Relaxed structures from a DFT study of SiH(NMe2)3 adsorbed on hydroxylated α-Al2O3(0001), with 15.3 bridging OH per nm²

They can include metastable forms and reference structures, such as a clean host or a free molecule. Learned potentials proposed many of the starting structures, and made any amorphous part.

A slab (Al49C6H40N3O84Si), relaxed in r2SCAN+rVV10 with the first 35 atoms held:
183
Lattice="12.5758 0 0 -6.2879 10.891 0 0 0 28" pbc="T T F"
Al 0.001 0 5
Al 8.085 1.556 5
Al 3.594 3.112 5
Al -0.897 4.668 5
Al 7.187 6.224 5
Al 2.696 7.78 5
Al -1.796 9.335 5
O 11.002 0.59 5.137
O 1.299 1.069 5.137
O 3.871 1.453 5.137
O 6.511 2.146 5.137
O 9.383 2.625 5.137
O -0.621 3.009 5.137
O 2.019 3.702 5.137
O 4.892 4.181 5.137
O 7.464 4.565 5.137
O -2.472 5.258 5.137
O 0.401 5.737 5.137
O 2.972 6.121 5.137
O 5.612 6.814 5.137
O -4.091 7.293 5.137
O -1.519 7.677 5.137
O 1.121 8.369 5.137
O 3.994 8.848 5.137
O 6.565 9.233 5.137
O -3.37 9.925 5.137
O -0.498 10.404 5.137
O 2.074 10.789 5.137
Al 5.391 1.038 6.002
Al 0.899 2.594 6.002
Al 8.984 4.149 6.002
Al 4.492 5.705 6.002
Al 0.001 7.261 6.002
Al -4.49 8.817 6.002
Al 3.594 10.373 6.002
Al 2.696 0.518 6.281
Al 10.781 2.074 6.281
Al 6.288 3.631 6.281
Al 1.797 5.187 6.281
Al -2.692 6.742 6.28
Al 5.39 8.299 6.282
Al 0.898 9.855 6.281
O 4.274 0.067 7.281
O 6.787 0.563 7.279
O 9.597 0.935 7.279
O -0.212 1.617 7.28
O 2.299 2.114 7.28
O 5.102 2.49 7.282
O 7.868 3.179 7.283
O 10.385 3.668 7.277
O 0.616 4.042 7.279
O 3.375 4.736 7.281
O 5.89 5.227 7.278
O 8.702 5.598 7.279
O -1.112 6.286 7.279
O 1.401 6.784 7.281
O 4.206 7.157 7.28
O 6.973 7.842 7.279
O -3.088 8.337 7.276
O -0.283 8.712 7.279
O 2.476 9.406 7.282
O 4.992 9.895 7.275
O -4.771 10.266 7.278
Al 7.189 6.222 8.148
Al 8.083 1.558 8.152
Al 3.59 3.116 8.154
Al -0.894 4.664 8.15
Al 2.695 7.786 8.159
Al -1.795 9.335 8.151
Al -6.285 10.885 8.152
Al 5.383 1.042 8.611
Al 0.903 2.581 8.61
Al 8.985 4.149 8.611
Al 4.488 5.715 8.608
Al 0.007 7.26 8.61
Al -4.484 8.811 8.61
Al 3.588 10.379 8.611
O 8.355 0.142 9.465
O 11.189 0.471 9.465
O 1.115 0.954 9.476
O 3.862 1.665 9.476
O 6.687 2.049 9.47
O 9.204 2.523 9.466
O -0.614 3.208 9.466
O 2.202 3.584 9.47
O 4.697 4.083 9.463
O 7.461 4.8 9.465
O -2.277 5.124 9.468
O 0.216 5.628 9.465
O 2.973 6.35 9.473
O 5.798 6.707 9.467
O 8.319 7.179 9.46
O -1.51 7.881 9.464
O 1.305 8.262 9.474
O 3.806 8.746 9.453
O 6.568 9.451 9.451
O -3.182 9.793 9.471
O -0.687 10.301 9.461
Al 2.692 0.492 10.413
Al 10.789 2.05 10.392
Al 6.28 3.663 10.377
Al 1.807 5.206 10.378
Al -2.668 6.711 10.388
Al 5.392 8.31 10.383
Al 0.902 9.882 10.378
Al 8.072 1.614 10.723
Al 3.582 3.091 10.722
Al -0.889 4.628 10.723
Al 7.194 6.268 10.715
Al 2.71 7.821 10.741
Al -1.798 9.306 10.72
Al 6.276 10.869 10.727
H 4.906 0.439 11.591
O 6.873 0.539 11.603
O 9.593 1.105 11.575
O -0.424 1.489 11.65
O 2.416 2.014 11.626
O 5.128 2.808 11.62
O 7.661 3.15 11.603
O -2.015 3.517 11.614
H 8.405 3.775 11.636
O 0.664 4.331 11.617
O 3.168 4.638 11.609
H 4.024 5.083 11.631
O 5.983 5.204 11.599
O 8.713 5.749 11.568
O -1.315 6.142 11.633
O 1.51 6.739 11.609
O 4.237 7.452 11.632
O 6.793 7.789 11.594
O -2.903 8.18 11.62
H 7.526 8.428 11.621
O -0.249 9.022 11.627
O 2.275 9.369 11.587
O 5.113 9.784 11.566
H 3.035 9.973 11.635
O -4.761 10.435 11.587
O -2.218 10.846 11.601
H 0.421 1.954 11.661
H -0.474 6.612 11.679
H 1.092 3.498 11.841
H 5.549 2.008 11.946
H 4.647 6.625 11.897
H 0.186 8.205 11.89
H 7.149 0.139 12.433
H 6.263 4.812 12.432
H 5.317 9.403 12.422
H 9.748 1.362 12.483
H 2.728 1.799 12.531
H -1.632 3.27 12.458
H 8.874 6.011 12.474
H 1.798 6.379 12.453
H -2.498 7.92 12.451
H -4.662 10.642 12.531
H -1.687 10.499 13.678
H 2.121 3.798 13.788
H 7.136 8.668 13.835
H 0.952 2.5 14.022
H 4.386 3.46 14.048
H 5.663 10.842 13.967
H -3.755 8.823 14.322
C 1.845 2.967 14.441
N 2.951 2.004 14.495
H -1.357 9.014 14.575
C -4.775 9.098 14.59
C -1.37 10.112 14.646
N -4.916 10.554 14.622
H 5.036 2.004 14.812
C 4.2 2.703 14.813
H -0.333 10.427 14.832
C -0.018 0.041 14.874
H -0.089 1.077 15.207
Si 2.617 0.571 15.434
H 1.595 3.376 15.432
H 7.557 8.636 15.559
H 5.824 10.305 15.658
N -2.251 10.564 15.703
H 4.165 3.198 15.796
H 2.113 0.975 16.783
H -2.026 8.891 16.978
C -1.934 9.986 16.993
H -0.903 10.226 17.282
H -2.601 10.373 17.764

A slab (Al49C6H40N3O84Si), relaxed in r2SCAN+rVV10 with the first 35 atoms held:
183
Lattice="12.5758 0 0 -6.2879 10.891 0 0 0 28" pbc="T T F"
Al 0.001 0 5
Al 8.085 1.556 5
Al 3.594 3.112 5
Al -0.897 4.668 5
Al 7.187 6.224 5
Al 2.696 7.78 5
Al -1.796 9.335 5
O 11.002 0.59 5.137
O 1.299 1.069 5.137
O 3.871 1.453 5.137
O 6.511 2.146 5.137
O 9.383 2.625 5.137
O -0.621 3.009 5.137
O 2.019 3.702 5.137
O 4.892 4.181 5.137
O 7.464 4.565 5.137
O -2.472 5.258 5.137
O 0.401 5.737 5.137
O 2.972 6.121 5.137
O 5.612 6.814 5.137
O -4.091 7.293 5.137
O -1.519 7.677 5.137
O 1.121 8.369 5.137
O 3.994 8.848 5.137
O 6.565 9.233 5.137
O -3.37 9.925 5.137
O -0.498 10.404 5.137
O 2.074 10.789 5.137
Al 5.391 1.038 6.002
Al 0.899 2.594 6.002
Al 8.984 4.149 6.002
Al 4.492 5.705 6.002
Al 0.001 7.261 6.002
Al -4.49 8.817 6.002
Al 3.594 10.373 6.002
Al 2.696 0.519 6.28
Al 10.78 2.075 6.281
Al 6.289 3.631 6.28
Al 1.797 5.187 6.282
Al -2.694 6.742 6.281
Al 5.39 8.298 6.281
Al 0.899 9.854 6.28
O 4.275 0.066 7.279
O 6.789 0.559 7.277
O 9.598 0.933 7.279
O -0.217 1.621 7.281
O 2.297 2.115 7.277
O 5.106 2.489 7.278
O 7.869 3.177 7.281
O 10.382 3.671 7.28
O 0.614 4.045 7.279
O 3.377 4.733 7.279
O 5.891 5.227 7.277
O 8.7 5.601 7.28
O -1.115 6.289 7.282
O 1.398 6.783 7.278
O 4.208 7.156 7.279
O 6.97 7.845 7.281
O -3.092 8.338 7.278
O -0.283 8.712 7.278
O 2.479 9.4 7.281
O 4.992 9.894 7.279
O -4.775 10.268 7.279
Al 8.086 1.554 8.149
Al 3.593 3.112 8.149
Al -1.794 9.334 8.146
Al 0.001 -0.001 8.15
Al -0.896 4.667 8.155
Al 7.187 6.221 8.151
Al 2.695 7.776 8.153
Al 5.388 1.04 8.609
Al 0.897 2.596 8.612
Al 8.982 4.151 8.611
Al 4.486 5.707 8.612
Al -0.001 7.259 8.613
Al -4.495 8.816 8.611
Al 3.59 10.37 8.611
O 8.361 0.12 9.464
O 11.185 0.476 9.469
O 1.111 0.964 9.465
O 3.869 1.676 9.46
O 6.696 2.033 9.467
O 9.197 2.52 9.465
O -0.622 3.232 9.465
O 2.2 3.589 9.471
O 4.708 4.075 9.461
O 7.464 4.788 9.465
O -2.288 5.144 9.473
O 0.212 5.631 9.469
O 2.966 6.343 9.46
O 5.798 6.699 9.468
O 8.299 7.188 9.467
O -1.521 7.901 9.463
O 1.302 8.26 9.468
O 3.806 8.742 9.468
O 6.563 9.455 9.465
O -3.188 9.814 9.465
O -0.685 10.303 9.462
Al 2.694 0.519 10.382
Al 10.78 2.074 10.38
Al 6.29 3.629 10.383
Al 1.791 5.185 10.412
Al -2.692 6.74 10.387
Al 5.39 8.295 10.388
Al 0.899 9.852 10.384
Al 12.553 0.018 10.722
Al 8.064 1.576 10.72
Al 3.573 3.132 10.716
Al -0.913 4.687 10.731
Al 7.165 6.243 10.722
Al 2.671 7.79 10.725
Al -1.824 9.357 10.712
O 6.944 0.442 11.615
H 4.82 0.605 11.641
O 9.606 1.1 11.569
O -0.418 1.546 11.623
O 2.452 1.998 11.609
H 0.335 2.164 11.624
O 5.116 2.651 11.56
O 7.664 3.096 11.629
O -2.044 3.551 11.614
O 0.617 4.226 11.594
O 3.181 4.654 11.613
O 6.045 5.108 11.615
H 3.918 5.287 11.608
O 8.707 5.768 11.573
O -1.319 6.215 11.632
O 1.553 6.667 11.604
H -0.555 6.819 11.641
O 4.221 7.315 11.555
O 6.765 7.764 11.631
O -2.944 8.224 11.61
O -0.288 8.893 11.574
O 2.278 9.321 11.627
O 5.142 9.778 11.614
H 3.035 9.932 11.64
O -4.768 10.436 11.568
O -2.219 10.878 11.626
H 8.418 3.71 11.651
H 7.519 8.378 11.651
H 7.362 0.157 12.431
H 2.865 1.697 12.422
H -1.628 3.244 12.423
H 6.458 4.812 12.431
H -2.531 7.937 12.428
H 5.539 9.478 12.435
H 9.765 1.377 12.471
H 5.287 2.914 12.464
H 0.762 4.501 12.51
H 8.862 6.052 12.474
H 1.89 6.442 12.484
H 4.387 7.509 12.477
H -0.183 9.238 12.461
H -4.601 10.701 12.472
H 1.295 8.522 13.695
H 0.277 2.589 13.794
H 4.094 4.908 13.763
H 0.2 7.166 13.934
H -1.319 4.692 14.029
H 3.494 8.449 14.205
H 1.942 2.818 14.312
H 4.371 3.278 14.383
C 1.018 7.724 14.389
C 0.905 3.02 14.58
N 2.186 6.861 14.581
C 4.344 4.345 14.661
N 0.685 4.46 14.682
C -0.718 4.767 14.943
H 5.356 4.619 14.994
H 4.243 7.046 15.009
C 3.346 7.664 14.956
H -0.833 5.785 15.318
H 0.672 8.175 15.334
H 0.674 2.498 15.521
Si 1.901 5.407 15.484
H -1.141 4.09 15.699
N 3.377 4.582 15.71
H 3.222 8.167 15.928
H 3.537 2.693 16.657
C 3.605 3.767 16.885
H 1.396 5.743 16.853
H 4.605 3.954 17.297
H 2.873 3.997 17.66

A slab (Al49C6H40N3O84Si), relaxed in r2SCAN+rVV10 with the first 35 atoms held:
183
Lattice="12.5758 0 0 -6.2879 10.891 0 0 0 28" pbc="T T F"
Al 0.001 0 5
Al 8.085 1.556 5
Al 3.594 3.112 5
Al -0.897 4.668 5
Al 7.187 6.224 5
Al 2.696 7.78 5
Al -1.796 9.335 5
O 11.002 0.59 5.137
O 1.299 1.069 5.137
O 3.871 1.453 5.137
O 6.511 2.146 5.137
O 9.383 2.625 5.137
O -0.621 3.009 5.137
O 2.019 3.702 5.137
O 4.892 4.181 5.137
O 7.464 4.565 5.137
O -2.472 5.258 5.137
O 0.401 5.737 5.137
O 2.972 6.121 5.137
O 5.612 6.814 5.137
O -4.091 7.293 5.137
O -1.519 7.677 5.137
O 1.121 8.369 5.137
O 3.994 8.848 5.137
O 6.565 9.233 5.137
O -3.37 9.925 5.137
O -0.498 10.404 5.137
O 2.074 10.789 5.137
Al 5.391 1.038 6.002
Al 0.899 2.594 6.002
Al 8.984 4.149 6.002
Al 4.492 5.705 6.002
Al 0.001 7.261 6.002
Al -4.49 8.817 6.002
Al 3.594 10.373 6.002
Al 2.696 0.519 6.28
Al 10.78 2.075 6.28
Al 6.289 3.631 6.281
Al 1.797 5.187 6.281
Al -2.694 6.742 6.28
Al 5.391 8.298 6.281
Al 0.899 9.854 6.28
O 4.275 0.066 7.28
O 6.789 0.559 7.277
O 9.598 0.933 7.279
O -0.216 1.621 7.281
O 2.298 2.115 7.278
O 5.107 2.488 7.279
O 7.868 3.177 7.281
O 10.382 3.671 7.278
O 0.615 4.045 7.279
O 3.377 4.733 7.281
O 5.891 5.227 7.278
O 8.7 5.601 7.279
O -1.114 6.288 7.281
O 1.399 6.782 7.278
O 4.209 7.156 7.279
O 6.97 7.845 7.281
O -3.092 8.338 7.277
O -0.283 8.712 7.278
O 2.479 9.4 7.281
O 4.992 9.894 7.277
O -4.775 10.268 7.279
Al -1.795 9.334 8.148
Al -6.286 10.889 8.15
Al 8.086 1.555 8.151
Al 3.595 3.11 8.152
Al -0.897 4.666 8.151
Al 7.188 6.222 8.152
Al 2.697 7.777 8.151
Al 5.387 1.038 8.611
Al 0.896 2.593 8.611
Al 8.98 4.151 8.611
Al 4.49 5.705 8.612
Al -0.001 7.261 8.611
Al -4.493 8.818 8.611
Al 3.591 10.373 8.611
O 8.361 0.121 9.464
O 11.185 0.477 9.465
O 1.115 0.965 9.467
O 3.867 1.676 9.463
O 6.695 2.033 9.469
O 9.196 2.521 9.465
O -0.623 3.234 9.462
O 2.201 3.586 9.471
O 4.707 4.074 9.464
O 7.462 4.789 9.465
O -2.288 5.146 9.468
O 0.215 5.632 9.467
O 2.97 6.346 9.461
O 5.796 6.702 9.469
O 8.299 7.189 9.467
O -1.52 7.899 9.462
O 1.306 8.257 9.468
O 3.808 8.744 9.467
O 6.564 9.456 9.464
O -3.187 9.811 9.468
O -0.681 10.298 9.461
Al 2.696 0.518 10.391
Al 10.779 2.074 10.382
Al 6.29 3.631 10.388
Al 1.799 5.185 10.384
Al -2.693 6.74 10.386
Al 5.391 8.298 10.388
Al 0.902 9.853 10.385
Al 12.555 0.021 10.72
Al 8.062 1.577 10.723
Al 3.572 3.128 10.725
Al -0.919 4.687 10.723
Al 7.165 6.245 10.724
Al 2.673 7.799 10.723
Al -1.814 9.351 10.714
O 6.941 0.443 11.614
H 4.83 0.608 11.608
O 9.604 1.1 11.568
O -0.424 1.548 11.61
O 2.465 1.995 11.634
H 0.322 2.171 11.627
O 5.117 2.656 11.564
O 7.663 3.098 11.629
O -2.046 3.556 11.609
O 0.622 4.209 11.573
O 3.175 4.661 11.61
O 6.04 5.113 11.611
H 3.93 5.274 11.633
O 8.707 5.77 11.569
O -1.319 6.209 11.628
O 1.548 6.666 11.611
H -0.564 6.821 11.648
O 4.215 7.324 11.569
O 6.764 7.767 11.63
O -2.937 8.224 11.616
O -0.274 8.878 11.566
O 2.273 9.322 11.628
O 5.145 9.781 11.614
H 3.028 9.935 11.65
O -4.769 10.441 11.575
O -2.206 10.879 11.605
H 8.418 3.712 11.651
H 7.517 8.382 11.655
H 7.349 0.15 12.432
H -1.652 3.271 12.437
H 6.432 4.821 12.438
H 1.944 6.38 12.437
H -2.528 7.924 12.432
H 5.549 9.492 12.435
H 9.772 1.364 12.472
H 2.858 1.704 12.466
H 5.282 2.879 12.48
H 0.779 4.477 12.479
H 8.873 6.028 12.475
H 4.381 7.581 12.476
H -0.105 9.132 12.473
H -4.615 10.712 12.481
H 5.161 0.829 13.762
H 1.014 1.714 13.8
H -2.944 10.133 13.764
H 2.843 3.578 13.874
H -0.393 0.857 14.436
H 4.153 4.627 14.406
H -0.331 2.624 14.494
C 0.279 1.711 14.603
C 4.844 1.176 14.75
C 3.161 4.238 14.68
H 2.475 5.102 14.694
C -3.259 10.492 14.748
H -4.34 10.376 14.848
N 3.403 1.005 14.903
H 5.112 2.228 14.859
H 5.41 0.608 15.505
H -2.787 9.853 15.511
N 0.92 1.642 15.896
N 3.182 3.552 15.95
Si 2.594 1.95 16.11
H 11.85 0.858 16.943
H 4.593 4.791 16.904
C -0.017 1.694 16.997
H -0.604 2.624 16.997
C 3.581 4.39 17.056
H 2.906 5.249 17.182
H 2.878 1.586 17.526
H 0.509 1.626 17.951
H 3.581 3.821 17.987

A slab (Al49C6H40N3O84Si), relaxed in r2SCAN+rVV10 with the first 35 atoms held:
183
Lattice="12.5758 0 0 -6.2879 10.891 0 0 0 28" pbc="T T F"
Al 0.001 0 5
Al 8.085 1.556 5
Al 3.594 3.112 5
Al -0.897 4.668 5
Al 7.187 6.224 5
Al 2.696 7.78 5
Al -1.796 9.335 5
O 11.002 0.59 5.137
O 1.299 1.069 5.137
O 3.871 1.453 5.137
O 6.511 2.146 5.137
O 9.383 2.625 5.137
O -0.621 3.009 5.137
O 2.019 3.702 5.137
O 4.892 4.181 5.137
O 7.464 4.565 5.137
O -2.472 5.258 5.137
O 0.401 5.737 5.137
O 2.972 6.121 5.137
O 5.612 6.814 5.137
O -4.091 7.293 5.137
O -1.519 7.677 5.137
O 1.121 8.369 5.137
O 3.994 8.848 5.137
O 6.565 9.233 5.137
O -3.37 9.925 5.137
O -0.498 10.404 5.137
O 2.074 10.789 5.137
Al 5.391 1.038 6.002
Al 0.899 2.594 6.002
Al 8.984 4.149 6.002
Al 4.492 5.705 6.002
Al 0.001 7.261 6.002
Al -4.49 8.817 6.002
Al 3.594 10.373 6.002
Al 2.696 0.519 6.28
Al 10.78 2.075 6.281
Al 6.289 3.631 6.28
Al 1.797 5.187 6.282
Al -2.694 6.742 6.28
Al 5.39 8.299 6.282
Al 0.899 9.854 6.281
O 4.276 0.065 7.279
O 6.79 0.559 7.279
O 9.598 0.933 7.28
O -0.217 1.621 7.281
O 2.297 2.115 7.278
O 5.107 2.489 7.277
O 7.869 3.176 7.282
O 10.382 3.67 7.277
O 0.615 4.044 7.279
O 3.376 4.733 7.282
O 5.889 5.227 7.278
O 8.698 5.6 7.277
O -1.115 6.289 7.279
O 1.399 6.783 7.279
O 4.207 7.156 7.281
O 6.969 7.845 7.28
O -3.093 8.338 7.277
O -0.282 8.712 7.279
O 2.479 9.401 7.282
O 4.992 9.895 7.28
O -4.775 10.268 7.279
Al 3.594 3.11 8.149
Al 7.186 6.221 8.149
Al -1.794 9.333 8.148
Al 0.001 0 8.152
Al 8.088 1.554 8.152
Al -0.897 4.667 8.152
Al 2.695 7.778 8.156
Al 5.39 1.037 8.609
Al 0.894 2.595 8.613
Al 8.981 4.149 8.61
Al 4.484 5.707 8.613
Al -0.001 7.26 8.611
Al -4.496 8.817 8.609
Al 3.592 10.374 8.614
O 8.362 0.121 9.467
O 11.185 0.479 9.475
O 1.112 0.963 9.463
O 3.872 1.675 9.457
O 6.696 2.033 9.468
O 9.198 2.521 9.471
O -0.623 3.231 9.466
O 2.201 3.588 9.473
O 4.706 4.075 9.464
O 7.46 4.788 9.462
O -2.29 5.145 9.463
O 0.212 5.632 9.463
O 2.967 6.343 9.47
O 5.793 6.701 9.469
O 8.295 7.188 9.462
O -1.521 7.9 9.461
O 1.303 8.257 9.472
O 3.806 8.744 9.47
O 6.563 9.456 9.464
O -3.186 9.812 9.463
O -0.684 10.3 9.465
Al 2.697 0.515 10.374
Al 10.783 2.076 10.402
Al 6.289 3.629 10.383
Al 1.789 5.181 10.404
Al -2.697 6.738 10.377
Al 5.39 8.298 10.389
Al 0.9 9.852 10.387
Al 12.556 0.022 10.724
Al 8.064 1.576 10.722
Al 3.573 3.13 10.716
Al -0.916 4.685 10.722
Al 7.16 6.244 10.718
Al 2.672 7.796 10.73
Al -1.82 9.353 10.717
O 6.94 0.444 11.614
H 4.827 0.595 11.643
O 9.601 1.103 11.58
O -0.416 1.541 11.635
O 2.458 1.985 11.6
O 5.115 2.652 11.566
O 7.665 3.101 11.628
O -2.038 3.557 11.615
H 8.417 3.719 11.627
O 0.615 4.235 11.588
O 3.179 4.65 11.628
O 6.04 5.109 11.611
H 3.931 5.267 11.64
O 8.701 5.766 11.562
O -1.329 6.213 11.617
O 1.543 6.67 11.614
H -0.576 6.828 11.622
O 4.215 7.323 11.574
O 6.764 7.764 11.629
O -2.947 8.221 11.604
H 7.518 8.379 11.647
O -0.281 8.882 11.573
O 2.271 9.321 11.633
O 5.144 9.78 11.614
O -4.764 10.43 11.563
O -2.217 10.874 11.626
H 0.325 2.171 11.654
H 3.025 9.935 11.657
H 7.352 0.155 12.433
H 2.878 1.661 12.4
H 6.447 4.821 12.432
H -2.535 7.927 12.421
H 5.544 9.492 12.438
H 9.756 1.407 12.474
H 5.284 2.914 12.47
H -1.643 3.356 12.471
H 0.719 4.539 12.502
H 8.86 6.044 12.463
H 1.892 6.365 12.455
H 4.377 7.589 12.479
H -0.129 9.181 12.469
H -4.594 10.689 12.468
H 2.455 3.334 13.674
H -0.044 7.052 13.744
H 9.209 3.906 13.805
H 0.843 2.696 13.969
H 3.053 5.493 14.169
H -1.565 7.798 14.248
H -2.728 5.478 14.295
H 10.711 1.813 14.4
C 1.63 3.326 14.387
C 9.721 4.441 14.612
N 1.153 4.703 14.553
C -0.576 7.464 14.6
N -1.551 3.853 14.884
C 2.27 5.569 14.932
H 1.945 6.607 15.007
H -0.042 8.359 14.954
C 10.934 2.453 15.264
H 1.979 2.889 15.337
H 9.068 4.422 15.498
Si -0.284 4.839 15.524
H -0.697 2.103 15.684
N -0.698 6.488 15.657
H 2.717 5.282 15.897
H 10.152 2.288 16.019
H -2.522 7.187 16.481
C -1.488 6.956 16.778
H 0.013 4.342 16.905
H -1.055 7.869 17.205
H -1.523 6.201 17.565

A slab (Al49H21O84), relaxed in r2SCAN+rVV10 with the first 35 atoms held:
154
Lattice="12.5758 0 0 -6.2879 10.891 0 0 0 24" pbc="T T F"
Al 0.001 0 5
Al 8.085 1.556 5
Al 3.594 3.112 5
Al -0.897 4.668 5
Al 7.187 6.224 5
Al 2.696 7.78 5
Al -1.796 9.335 5
O 11.002 0.59 5.137
O 1.299 1.069 5.137
O 3.871 1.453 5.137
O 6.511 2.146 5.137
O 9.383 2.625 5.137
O -0.621 3.009 5.137
O 2.019 3.702 5.137
O 4.892 4.181 5.137
O 7.464 4.565 5.137
O -2.472 5.258 5.137
O 0.401 5.737 5.137
O 2.972 6.121 5.137
O 5.612 6.814 5.137
O -4.091 7.293 5.137
O -1.519 7.677 5.137
O 1.121 8.369 5.137
O 3.994 8.848 5.137
O 6.565 9.233 5.137
O -3.37 9.925 5.137
O -0.498 10.404 5.137
O 2.074 10.789 5.137
Al 5.391 1.038 6.002
Al 0.899 2.594 6.002
Al 8.984 4.149 6.002
Al 4.492 5.705 6.002
Al 0.001 7.261 6.002
Al -4.49 8.817 6.002
Al 3.594 10.373 6.002
Al 2.696 0.518 6.279
Al 10.78 2.075 6.281
Al 6.288 3.632 6.281
Al 1.797 5.188 6.281
Al -2.693 6.742 6.281
Al 5.39 8.299 6.281
Al 0.898 9.854 6.281
O 4.275 0.067 7.281
O 6.787 0.563 7.279
O 9.597 0.935 7.278
O -0.212 1.618 7.279
O 2.3 2.114 7.279
O 5.102 2.49 7.281
O 7.867 3.18 7.282
O 10.384 3.668 7.276
O 0.616 4.042 7.28
O 3.374 4.737 7.28
O 5.89 5.229 7.277
O 8.701 5.598 7.279
O -1.111 6.286 7.28
O 1.401 6.783 7.281
O 4.205 7.157 7.28
O 6.973 7.843 7.279
O -3.088 8.336 7.275
O -0.283 8.713 7.279
O 2.476 9.406 7.281
O 4.992 9.894 7.273
O -4.771 10.267 7.277
Al 3.591 3.119 8.149
Al 7.188 6.222 8.15
Al 6.29 10.885 8.148
Al 8.084 1.559 8.151
Al -0.896 4.664 8.152
Al 2.694 7.786 8.16
Al -1.793 9.333 8.152
Al 5.388 1.041 8.609
Al 0.902 2.586 8.608
Al 8.983 4.15 8.61
Al 4.488 5.718 8.609
Al 0.007 7.258 8.612
Al -4.487 8.809 8.608
Al 3.587 10.379 8.611
O 8.352 0.143 9.462
O 11.189 0.475 9.46
O 1.119 0.958 9.473
O 3.865 1.664 9.474
O 6.685 2.051 9.469
O 9.202 2.523 9.463
O -0.616 3.209 9.465
O 2.204 3.58 9.471
O 4.698 4.083 9.458
O 7.459 4.801 9.462
O -2.278 5.124 9.466
O 0.217 5.625 9.47
O 2.972 6.35 9.472
O 5.798 6.71 9.468
O 8.317 7.18 9.46
O -1.511 7.881 9.465
O 1.305 8.262 9.472
O 3.808 8.748 9.455
O 6.569 9.455 9.451
O -3.178 9.793 9.463
O -0.691 10.303 9.466
Al 2.704 0.489 10.377
Al 10.784 2.053 10.389
Al 6.28 3.665 10.379
Al 1.808 5.205 10.384
Al -2.671 6.71 10.389
Al 5.394 8.315 10.393
Al 0.9 9.881 10.379
Al 8.07 1.615 10.722
Al 3.59 3.101 10.714
Al -0.892 4.628 10.726
Al 7.19 6.267 10.718
Al 2.71 7.822 10.741
Al -1.799 9.304 10.727
Al 6.271 10.88 10.72
O 6.868 0.541 11.601
O 9.591 1.105 11.568
O -0.423 1.497 11.64
H 0.398 2.002 11.636
O 2.421 2.014 11.63
O 5.125 2.799 11.625
O 7.661 3.15 11.598
O -2.021 3.519 11.609
H 8.403 3.776 11.632
O 0.66 4.337 11.619
O 3.164 4.633 11.606
O 5.977 5.199 11.595
O 8.71 5.746 11.564
O -1.322 6.143 11.631
O 1.513 6.741 11.609
O 4.236 7.456 11.63
O 6.79 7.785 11.604
O -2.914 8.18 11.614
H 7.532 8.41 11.635
O -0.25 9.022 11.625
O 2.274 9.372 11.584
O 5.122 9.793 11.569
H 3.033 9.977 11.632
O -4.752 10.424 11.551
O -2.241 10.835 11.626
H 4.894 0.405 11.672
H 4.015 5.085 11.654
H -0.482 6.615 11.682
H 5.562 1.981 11.883
H 4.647 6.634 11.907
H 0.184 8.21 11.903
H 1.1 3.559 11.969
H 7.144 0.149 12.436
H 6.245 4.809 12.434
H 5.325 9.437 12.436
H 9.753 1.341 12.481
H 2.817 1.745 12.465
H -1.656 3.273 12.462
H 8.872 5.997 12.473
H 1.796 6.385 12.457
H -2.53 7.932 12.459
H -4.572 10.595 12.474

The free adsorbate (C6H19N3Si), relaxed in r2SCAN+rVV10:
29
C6H19N3Si
Si -0.12 0.2 0.644
H -0.482 0.649 2.019
C 1.556 -1.564 1.906
N 1.342 -0.681 0.779
C 2.286 -0.89 -0.295
H 1.441 -2.621 1.627
H 0.84 -1.347 2.7
H 2.565 -1.437 2.317
H 2.058 -0.229 -1.131
H 2.266 -1.927 -0.662
H 3.312 -0.683 0.038
C 1.332 2.35 -0.325
N 0.194 1.467 -0.474
C -0.818 2 -1.36
H 2.058 1.92 0.366
H 1.036 3.336 0.062
H 1.834 2.513 -1.288
H -1.202 2.971 -1.012
H -1.658 1.31 -1.435
H -0.412 2.152 -2.369
C -1.407 -1.571 -1.031
N -1.475 -0.724 0.138
C -2.82 -0.489 0.609
H -0.367 -1.745 -1.313
H -1.923 -1.132 -1.899
H -1.871 -2.546 -0.834
H -3.32 -1.435 0.853
H -2.803 0.126 1.51
H -3.443 0.026 -0.14
